Relaxed structures from a DFT study of Ir(CO)2 adsorbed on Ir(111)

They can include metastable forms and reference structures, such as a clean host or a free molecule. Learned potentials proposed many of the starting structures, and made any amorphous part.

A slab (C2Ir97O2), relaxed in rev-vdW-DF2 with the first 64 atoms held:
101
Lattice="10.9144 0 0 -5.4572 9.4522 0 0 0 27.5" pbc="T T F"
Ir 1.364 0.788 6
Ir 4.093 0.788 6
Ir 6.822 0.788 6
Ir 9.55 0.788 6
Ir 0 3.151 6
Ir 2.729 3.151 6
Ir 5.457 3.151 6
Ir 8.186 3.151 6
Ir -1.364 5.514 6
Ir 1.364 5.514 6
Ir 4.093 5.514 6
Ir 6.822 5.514 6
Ir -2.729 7.877 6
Ir 0 7.877 6
Ir 2.729 7.877 6
Ir 5.457 7.877 6
Ir 0 0 8.228
Ir 2.729 0 8.228
Ir 5.457 0 8.228
Ir 8.186 0 8.228
Ir -1.364 2.363 8.228
Ir 1.364 2.363 8.228
Ir 4.093 2.363 8.228
Ir 6.822 2.363 8.228
Ir -2.729 4.726 8.228
Ir 0 4.726 8.228
Ir 2.729 4.726 8.228
Ir 5.457 4.726 8.228
Ir -4.093 7.089 8.228
Ir -1.364 7.089 8.228
Ir 1.364 7.089 8.228
Ir 4.093 7.089 8.228
Ir 0 1.575 10.456
Ir 2.729 1.575 10.456
Ir 5.457 1.575 10.456
Ir 8.186 1.575 10.456
Ir -1.364 3.938 10.456
Ir 1.364 3.938 10.456
Ir 4.093 3.938 10.456
Ir 6.822 3.938 10.456
Ir -2.729 6.301 10.456
Ir 0 6.301 10.456
Ir 2.729 6.301 10.456
Ir 5.457 6.301 10.456
Ir -4.093 8.665 10.456
Ir -1.364 8.665 10.456
Ir 1.364 8.665 10.456
Ir 4.093 8.665 10.456
Ir 1.364 0.788 12.684
Ir 4.093 0.788 12.684
Ir 6.822 0.788 12.684
Ir 9.55 0.788 12.684
Ir 0 3.151 12.684
Ir 2.729 3.151 12.684
Ir 5.457 3.151 12.684
Ir 8.186 3.151 12.684
Ir -1.364 5.514 12.684
Ir 1.364 5.514 12.684
Ir 4.093 5.514 12.684
Ir 6.822 5.514 12.684
Ir -2.729 7.877 12.684
Ir 0 7.877 12.684
Ir 2.729 7.877 12.684
Ir 5.457 7.877 12.684
Ir -1.359 2.365 14.901
Ir 1.364 2.368 14.897
Ir 4.093 2.359 14.895
Ir 6.827 2.361 14.893
Ir -2.717 4.727 14.894
Ir 0.006 4.745 14.922
Ir 2.724 4.73 14.903
Ir 5.464 4.722 14.894
Ir -4.087 7.087 14.903
Ir -1.344 7.078 14.919
Ir 1.364 7.082 14.912
Ir 4.083 7.081 14.911
Ir -2.723 9.444 14.9
Ir 0.007 9.437 14.906
Ir 2.721 9.436 14.915
Ir 5.451 9.443 14.898
Ir 0.01 1.564 17.079
Ir 2.733 1.566 17.078
Ir 5.46 1.585 17.074
Ir 8.206 1.582 17.083
Ir -1.364 3.921 17.079
Ir 1.385 3.902 17.077
Ir 4.112 3.912 17.077
Ir 6.837 3.929 17.077
Ir 2.832 6.228 17.111
Ir -2.733 6.289 17.08
Ir 5.49 6.291 17.083
Ir -4.09 8.66 17.08
Ir -1.379 8.679 17.076
Ir 4.107 8.658 17.095
Ir 1.355 8.761 17.11
Ir -0.025 6.276 17.263
Ir 1.685 7.259 19.134
C -0.045 6.281 19.312
O -0.751 5.886 20.174
C 2.469 7.795 20.745
O 2.972 8.139 21.728

A slab (C2Ir97O2), relaxed in rev-vdW-DF2 with the first 64 atoms held:
101
Lattice="10.9144 0 0 -5.4572 9.4522 0 0 0 27.5" pbc="T T F"
Ir 1.364 0.788 6
Ir 4.093 0.788 6
Ir 6.822 0.788 6
Ir 9.55 0.788 6
Ir 0 3.151 6
Ir 2.729 3.151 6
Ir 5.457 3.151 6
Ir 8.186 3.151 6
Ir -1.364 5.514 6
Ir 1.364 5.514 6
Ir 4.093 5.514 6
Ir 6.822 5.514 6
Ir -2.729 7.877 6
Ir 0 7.877 6
Ir 2.729 7.877 6
Ir 5.457 7.877 6
Ir 0 0 8.228
Ir 2.729 0 8.228
Ir 5.457 0 8.228
Ir 8.186 0 8.228
Ir -1.364 2.363 8.228
Ir 1.364 2.363 8.228
Ir 4.093 2.363 8.228
Ir 6.822 2.363 8.228
Ir -2.729 4.726 8.228
Ir 0 4.726 8.228
Ir 2.729 4.726 8.228
Ir 5.457 4.726 8.228
Ir -4.093 7.089 8.228
Ir -1.364 7.089 8.228
Ir 1.364 7.089 8.228
Ir 4.093 7.089 8.228
Ir 0 1.575 10.456
Ir 2.729 1.575 10.456
Ir 5.457 1.575 10.456
Ir 8.186 1.575 10.456
Ir -1.364 3.938 10.456
Ir 1.364 3.938 10.456
Ir 4.093 3.938 10.456
Ir 6.822 3.938 10.456
Ir -2.729 6.301 10.456
Ir 0 6.301 10.456
Ir 2.729 6.301 10.456
Ir 5.457 6.301 10.456
Ir -4.093 8.665 10.456
Ir -1.364 8.665 10.456
Ir 1.364 8.665 10.456
Ir 4.093 8.665 10.456
Ir 1.364 0.788 12.684
Ir 4.093 0.788 12.684
Ir 6.822 0.788 12.684
Ir 9.55 0.788 12.684
Ir 0 3.151 12.684
Ir 2.729 3.151 12.684
Ir 5.457 3.151 12.684
Ir 8.186 3.151 12.684
Ir -1.364 5.514 12.684
Ir 1.364 5.514 12.684
Ir 4.093 5.514 12.684
Ir 6.822 5.514 12.684
Ir -2.729 7.877 12.684
Ir 0 7.877 12.684
Ir 2.729 7.877 12.684
Ir 5.457 7.877 12.684
Ir -1.36 2.361 14.898
Ir 1.368 2.363 14.902
Ir 4.097 2.368 14.903
Ir 6.826 2.362 14.906
Ir -2.724 4.724 14.898
Ir 0.006 4.726 14.897
Ir 2.742 4.728 14.907
Ir 5.457 4.727 14.902
Ir -1.361 7.087 14.906
Ir 1.372 7.091 14.895
Ir 4.096 7.077 14.913
Ir 6.821 7.088 14.895
Ir -2.731 9.448 14.9
Ir 0.008 9.449 14.902
Ir 2.741 9.44 14.919
Ir 5.452 9.438 14.923
Ir 0.015 1.579 17.084
Ir 2.743 1.571 17.083
Ir 5.465 1.571 17.085
Ir 8.196 1.581 17.083
Ir -1.349 3.932 17.081
Ir 1.372 3.932 17.085
Ir 4.107 3.923 17.088
Ir 6.836 3.931 17.084
Ir -2.713 6.296 17.085
Ir 0.008 6.294 17.082
Ir 2.683 6.272 17.127
Ir 5.528 6.265 17.128
Ir -4.061 8.668 17.079
Ir -1.354 8.66 17.084
Ir 1.355 8.669 17.079
Ir 4.102 8.703 17.121
Ir 4.109 7.067 19.188
C 2.72 7.526 20.362
C 5.489 7.556 20.359
O 1.854 7.825 21.064
O 6.349 7.873 21.061

A slab (C2Ir97O2), relaxed in rev-vdW-DF2 with the first 64 atoms held:
101
Lattice="10.9144 0 0 -5.4572 9.4522 0 0 0 27.5" pbc="T T F"
Ir 1.364 0.788 6
Ir 4.093 0.788 6
Ir 6.822 0.788 6
Ir 9.55 0.788 6
Ir 0 3.151 6
Ir 2.729 3.151 6
Ir 5.457 3.151 6
Ir 8.186 3.151 6
Ir -1.364 5.514 6
Ir 1.364 5.514 6
Ir 4.093 5.514 6
Ir 6.822 5.514 6
Ir -2.729 7.877 6
Ir 0 7.877 6
Ir 2.729 7.877 6
Ir 5.457 7.877 6
Ir 0 0 8.228
Ir 2.729 0 8.228
Ir 5.457 0 8.228
Ir 8.186 0 8.228
Ir -1.364 2.363 8.228
Ir 1.364 2.363 8.228
Ir 4.093 2.363 8.228
Ir 6.822 2.363 8.228
Ir -2.729 4.726 8.228
Ir 0 4.726 8.228
Ir 2.729 4.726 8.228
Ir 5.457 4.726 8.228
Ir -4.093 7.089 8.228
Ir -1.364 7.089 8.228
Ir 1.364 7.089 8.228
Ir 4.093 7.089 8.228
Ir 0 1.575 10.456
Ir 2.729 1.575 10.456
Ir 5.457 1.575 10.456
Ir 8.186 1.575 10.456
Ir -1.364 3.938 10.456
Ir 1.364 3.938 10.456
Ir 4.093 3.938 10.456
Ir 6.822 3.938 10.456
Ir -2.729 6.301 10.456
Ir 0 6.301 10.456
Ir 2.729 6.301 10.456
Ir 5.457 6.301 10.456
Ir -4.093 8.665 10.456
Ir -1.364 8.665 10.456
Ir 1.364 8.665 10.456
Ir 4.093 8.665 10.456
Ir 1.364 0.788 12.684
Ir 4.093 0.788 12.684
Ir 6.822 0.788 12.684
Ir 9.55 0.788 12.684
Ir 0 3.151 12.684
Ir 2.729 3.151 12.684
Ir 5.457 3.151 12.684
Ir 8.186 3.151 12.684
Ir -1.364 5.514 12.684
Ir 1.364 5.514 12.684
Ir 4.093 5.514 12.684
Ir 6.822 5.514 12.684
Ir -2.729 7.877 12.684
Ir 0 7.877 12.684
Ir 2.729 7.877 12.684
Ir 5.457 7.877 12.684
Ir -1.361 2.361 14.905
Ir 1.37 2.367 14.898
Ir 4.099 2.36 14.905
Ir 6.828 2.358 14.897
Ir -2.721 4.723 14.897
Ir 0.011 4.73 14.902
Ir 2.731 4.736 14.916
Ir 5.464 4.722 14.9
Ir -4.087 7.085 14.905
Ir -1.355 7.091 14.903
Ir 1.361 7.091 14.913
Ir 4.085 7.082 14.916
Ir -2.722 9.448 14.905
Ir 0.003 9.443 14.903
Ir 2.731 9.441 14.902
Ir 5.457 9.445 14.898
Ir 0.015 1.567 17.083
Ir 2.74 1.567 17.085
Ir 5.475 1.57 17.082
Ir 8.203 1.57 17.084
Ir -1.351 3.926 17.084
Ir 1.38 3.909 17.078
Ir 4.114 3.919 17.084
Ir 6.839 3.929 17.082
Ir -2.715 6.288 17.082
Ir -0.036 6.266 17.131
Ir 2.79 6.266 17.118
Ir 5.485 6.293 17.084
Ir -4.08 8.659 17.085
Ir -1.363 8.664 17.086
Ir 1.377 8.713 17.131
Ir 4.126 8.665 17.078
Ir 1.401 7.069 19.188
C 1.113 5.633 20.361
C 2.51 8.026 20.36
O 0.943 4.732 21.062
O 3.213 8.615 21.06

A slab (C2Ir97O2), relaxed in rev-vdW-DF2 with the first 64 atoms held:
101
Lattice="10.9144 0 0 -5.4572 9.4522 0 0 0 27.5" pbc="T T F"
Ir 1.364 0.788 6
Ir 4.093 0.788 6
Ir 6.822 0.788 6
Ir 9.55 0.788 6
Ir 0 3.151 6
Ir 2.729 3.151 6
Ir 5.457 3.151 6
Ir 8.186 3.151 6
Ir -1.364 5.514 6
Ir 1.364 5.514 6
Ir 4.093 5.514 6
Ir 6.822 5.514 6
Ir -2.729 7.877 6
Ir 0 7.877 6
Ir 2.729 7.877 6
Ir 5.457 7.877 6
Ir 0 0 8.228
Ir 2.729 0 8.228
Ir 5.457 0 8.228
Ir 8.186 0 8.228
Ir -1.364 2.363 8.228
Ir 1.364 2.363 8.228
Ir 4.093 2.363 8.228
Ir 6.822 2.363 8.228
Ir -2.729 4.726 8.228
Ir 0 4.726 8.228
Ir 2.729 4.726 8.228
Ir 5.457 4.726 8.228
Ir -4.093 7.089 8.228
Ir -1.364 7.089 8.228
Ir 1.364 7.089 8.228
Ir 4.093 7.089 8.228
Ir 0 1.575 10.456
Ir 2.729 1.575 10.456
Ir 5.457 1.575 10.456
Ir 8.186 1.575 10.456
Ir -1.364 3.938 10.456
Ir 1.364 3.938 10.456
Ir 4.093 3.938 10.456
Ir 6.822 3.938 10.456
Ir -2.729 6.301 10.456
Ir 0 6.301 10.456
Ir 2.729 6.301 10.456
Ir 5.457 6.301 10.456
Ir -4.093 8.665 10.456
Ir -1.364 8.665 10.456
Ir 1.364 8.665 10.456
Ir 4.093 8.665 10.456
Ir 1.364 0.788 12.684
Ir 4.093 0.788 12.684
Ir 6.822 0.788 12.684
Ir 9.55 0.788 12.684
Ir 0 3.151 12.684
Ir 2.729 3.151 12.684
Ir 5.457 3.151 12.684
Ir 8.186 3.151 12.684
Ir -1.364 5.514 12.684
Ir 1.364 5.514 12.684
Ir 4.093 5.514 12.684
Ir 6.822 5.514 12.684
Ir -2.729 7.877 12.684
Ir 0 7.877 12.684
Ir 2.729 7.877 12.684
Ir 5.457 7.877 12.684
Ir 2.722 0.005 14.878
Ir 8.197 0.001 14.876
Ir -1.361 2.361 14.901
Ir 1.368 2.363 14.903
Ir 4.101 2.354 14.908
Ir 6.822 2.354 14.907
Ir -2.723 4.727 14.904
Ir 0.004 4.737 14.917
Ir 2.732 4.726 14.905
Ir 5.461 4.721 14.898
Ir -4.086 7.088 14.901
Ir -1.357 7.093 14.913
Ir 1.365 7.092 14.912
Ir 4.094 7.088 14.899
Ir -5.454 9.45 14.903
Ir 0.004 9.435 14.929
Ir 0.009 1.566 17.082
Ir 2.742 1.561 17.078
Ir 5.468 1.583 17.101
Ir 8.195 1.559 17.08
Ir -1.353 3.922 17.081
Ir 1.377 3.92 17.081
Ir 4.106 3.929 17.085
Ir 6.834 3.928 17.085
Ir -2.74 6.286 17.083
Ir 0.014 6.265 17.127
Ir 2.762 6.286 17.085
Ir 5.469 6.293 17.081
Ir -4.08 8.656 17.077
Ir -1.368 8.666 17.139
Ir 1.391 8.664 17.134
Ir 4.103 8.657 17.077
Ir 0.016 7.862 19.232
C -1.375 7.327 20.368
C 1.402 7.352 20.385
O -2.242 6.97 21.041
O 2.268 7.012 21.07

A slab (C2Ir97O2), relaxed in rev-vdW-DF2 with the first 64 atoms held:
101
Lattice="10.9144 0 0 -5.4572 9.4522 0 0 0 27.5" pbc="T T F"
Ir 1.364 0.788 6
Ir 4.093 0.788 6
Ir 6.822 0.788 6
Ir 9.55 0.788 6
Ir 0 3.151 6
Ir 2.729 3.151 6
Ir 5.457 3.151 6
Ir 8.186 3.151 6
Ir -1.364 5.514 6
Ir 1.364 5.514 6
Ir 4.093 5.514 6
Ir 6.822 5.514 6
Ir -2.729 7.877 6
Ir 0 7.877 6
Ir 2.729 7.877 6
Ir 5.457 7.877 6
Ir 0 0 8.228
Ir 2.729 0 8.228
Ir 5.457 0 8.228
Ir 8.186 0 8.228
Ir -1.364 2.363 8.228
Ir 1.364 2.363 8.228
Ir 4.093 2.363 8.228
Ir 6.822 2.363 8.228
Ir -2.729 4.726 8.228
Ir 0 4.726 8.228
Ir 2.729 4.726 8.228
Ir 5.457 4.726 8.228
Ir -4.093 7.089 8.228
Ir -1.364 7.089 8.228
Ir 1.364 7.089 8.228
Ir 4.093 7.089 8.228
Ir 0 1.575 10.456
Ir 2.729 1.575 10.456
Ir 5.457 1.575 10.456
Ir 8.186 1.575 10.456
Ir -1.364 3.938 10.456
Ir 1.364 3.938 10.456
Ir 4.093 3.938 10.456
Ir 6.822 3.938 10.456
Ir -2.729 6.301 10.456
Ir 0 6.301 10.456
Ir 2.729 6.301 10.456
Ir 5.457 6.301 10.456
Ir -4.093 8.665 10.456
Ir -1.364 8.665 10.456
Ir 1.364 8.665 10.456
Ir 4.093 8.665 10.456
Ir 1.364 0.788 12.684
Ir 4.093 0.788 12.684
Ir 6.822 0.788 12.684
Ir 9.55 0.788 12.684
Ir 0 3.151 12.684
Ir 2.729 3.151 12.684
Ir 5.457 3.151 12.684
Ir 8.186 3.151 12.684
Ir -1.364 5.514 12.684
Ir 1.364 5.514 12.684
Ir 4.093 5.514 12.684
Ir 6.822 5.514 12.684
Ir -2.729 7.877 12.684
Ir 0 7.877 12.684
Ir 2.729 7.877 12.684
Ir 5.457 7.877 12.684
Ir 0.012 -0.001 14.877
Ir -1.36 2.357 14.901
Ir 1.369 2.36 14.905
Ir 4.098 2.361 14.903
Ir 6.827 2.358 14.903
Ir -2.726 4.725 14.899
Ir 0.007 4.726 14.901
Ir 2.735 4.716 14.877
Ir 5.459 4.73 14.906
Ir -1.357 7.087 14.903
Ir 1.375 7.088 14.914
Ir 4.086 7.093 14.927
Ir 6.819 7.086 14.906
Ir -2.724 9.449 14.903
Ir 0.014 9.444 14.918
Ir 2.735 9.443 14.914
Ir 0.009 1.566 17.078
Ir 2.737 1.57 17.083
Ir 5.462 1.578 17.082
Ir 8.198 1.591 17.082
Ir -1.353 3.932 17.083
Ir 1.377 3.935 17.078
Ir 4.097 3.938 17.077
Ir 6.833 3.932 17.084
Ir -2.717 6.295 17.084
Ir -0.007 6.283 17.082
Ir 2.741 6.278 17.135
Ir 5.484 6.286 17.102
Ir -4.091 8.661 17.077
Ir -1.364 8.659 17.082
Ir 1.348 8.673 17.131
Ir 4.119 8.665 17.136
Ir 2.731 7.875 19.232
C 1.603 6.916 20.38
C 2.978 9.334 20.383
O 8.571 0.801 21.067
O 0.885 6.323 21.063
